Relaxed point defects in BaLaSi2 (Cmcm)

Each is one defect in a periodic cell, named by the atoms that it adds and removes. Nearby atoms may have rearranged, and its site needn't be the most stable one. Unless it was free, the lattice is the bulk crystal's, which may come from another functional.

One interstitial N atom (Ba12La12NSi24, net moment 0.1 μB), relaxed in r2SCAN with the lattice free:
49
Lattice="2.3043 -7.5411 -6.7468 2.3091 -7.6192 6.8346 -11.5447 -7.5836 0.0388" pbc="T T T"
Si -6.842 -14.021 -6.213
Ba -4.406 -11.86 -5.185
La -2.274 -8.302 -5.015
La 2.335 -8.288 -5.028
Si -6.875 -14.033 -3.763
Si 0.005 -6.418 -3.781
Si -2.289 -14.07 -3.678
Si -4.579 -8.684 -2.867
Si 0.007 -8.657 -2.859
Si -6.923 -16.277 -2.806
Ba -6.886 -10.97 -1.717
Ba -2.258 -10.961 -1.683
Ba 2.295 -10.928 -1.672
Ba 0.057 -3.331 -1.685
Ba -4.613 -18.524 -1.578
La -9.212 -14.408 -1.59
La -4.603 -14.448 -1.577
La 0.041 -14.442 -1.579
La -6.73 -6.766 -1.56
La -2.425 -6.768 -1.565
Si -6.907 -16.299 -0.362
Si -2.27 -16.328 -0.379
Si -4.587 -8.854 -0.415
Si -9.171 -8.699 -0.435
Si 0.009 -8.683 -0.43
N -4.63 -5.345 -0.282
Si -0.014 -6.459 0.534
Si -6.896 -14.066 0.596
Si -2.28 -14.091 0.55
Si 2.343 -14.058 0.597
Si -4.576 -6.749 0.696
Ba -2.453 -4.305 1.554
Ba -4.58 -11.83 1.71
Ba 0.044 -11.831 1.73
Ba -6.887 -19.412 1.804
La -4.578 -15.933 1.805
Ba -9.214 -11.833 1.769
La -6.94 -8.441 1.792
La -2.222 -8.412 1.785
La 2.338 -8.315 1.764
Si -2.274 -14.063 2.967
Si 0.014 -6.454 2.986
Si -6.863 -14.047 3.052
Si -4.601 -8.763 3.93
Si 0.078 -8.693 3.932
Si -6.859 -16.291 3.969
Ba -2.253 -10.968 5
La -9.186 -14.443 5.203
Si 0.045 -8.745 6.374
